Relaxed structures: Fm-3m Pt(111) on Fddd TiGe2(010)

3 cells of Pt(111) on 1 of TiGe2(010), with [11-2] along [100]; the film is strained by +4.7% and +4.1% in the plane and −4.9% along its normal. The learned potential PET-MAD placed the film on the substrate, for up to three pairs of terminations. DFT then relaxed up to 6 Å on each side of the interface, with the rest of the substrate held and the rest of the film rigid, and the same atoms of each slab alone.

The interface (Ge12Pt18Ti6), relaxed in r2SCAN+rVV10:
36
Lattice="5.0156 0 0 2.5078 4.3698 0 0 0 38.4" pbc="T T F"
Ge 3.773 2.191 7.085
Ti 0.006 0.001 7.799
Ge 1.263 2.184 8.296
Ge 5.019 4.365 8.906
Ti 3.761 2.184 9.854
Ge 0.002 0 10.526
Ge 6.267 2.185 11.167
Ti 2.507 0.002 11.892
Ge 3.762 2.185 12.625
Ge 0 0 13.354
Ti 1.253 2.183 14.117
Ge 2.513 0.003 14.74
Ge 3.769 2.19 15.481
Ti 5.015 0.002 16.244
Ge 1.281 2.158 16.925
Ge 5.08 4.314 17.626
Ti 3.716 2.171 18.294
Ge 0.208 0.102 18.947
Pt 2.494 0.05 20.153
Pt 2.267 2.744 20.548
Pt 4.784 1.724 20.633
Pt 3.89 0.069 22.655
Pt 1.438 1.481 22.765
Pt 3.901 3.041 22.758
Pt 0.528 0.08 24.913
Pt 3.086 1.53 24.905
Pt 5.579 3.01 24.879
Pt 2.229 0.083 27.025
Pt 4.736 1.539 27.025
Pt 2.229 2.996 27.025
Pt 3.905 0.085 29.159
Pt 1.397 1.541 29.159
Pt 3.905 2.998 29.159
Pt 0.567 0.087 31.326
Pt 3.075 1.544 31.326
Pt 5.582 3.001 31.326

The strained slab of Fm-3m Pt(111) alone (Pt18), relaxed in r2SCAN+rVV10:
18
Lattice="5.0156 0 0 2.5078 4.3698 0 0 0 24" pbc="T T F"
Pt 2.211 0.099 6.659
Pt 4.719 1.556 6.659
Pt 2.211 3.012 6.659
Pt 3.895 0.085 8.826
Pt 1.388 1.541 8.826
Pt 3.895 2.998 8.826
Pt 0.561 0.074 10.947
Pt 3.069 1.53 10.947
Pt 5.576 2.987 10.947
Pt 2.235 0.075 13.073
Pt 4.743 1.532 13.073
Pt 2.235 2.989 13.073
Pt 3.912 0.078 15.207
Pt 1.404 1.534 15.207
Pt 3.912 2.991 15.207
Pt 0.573 0.08 17.374
Pt 3.081 1.537 17.374
Pt 5.589 2.994 17.374
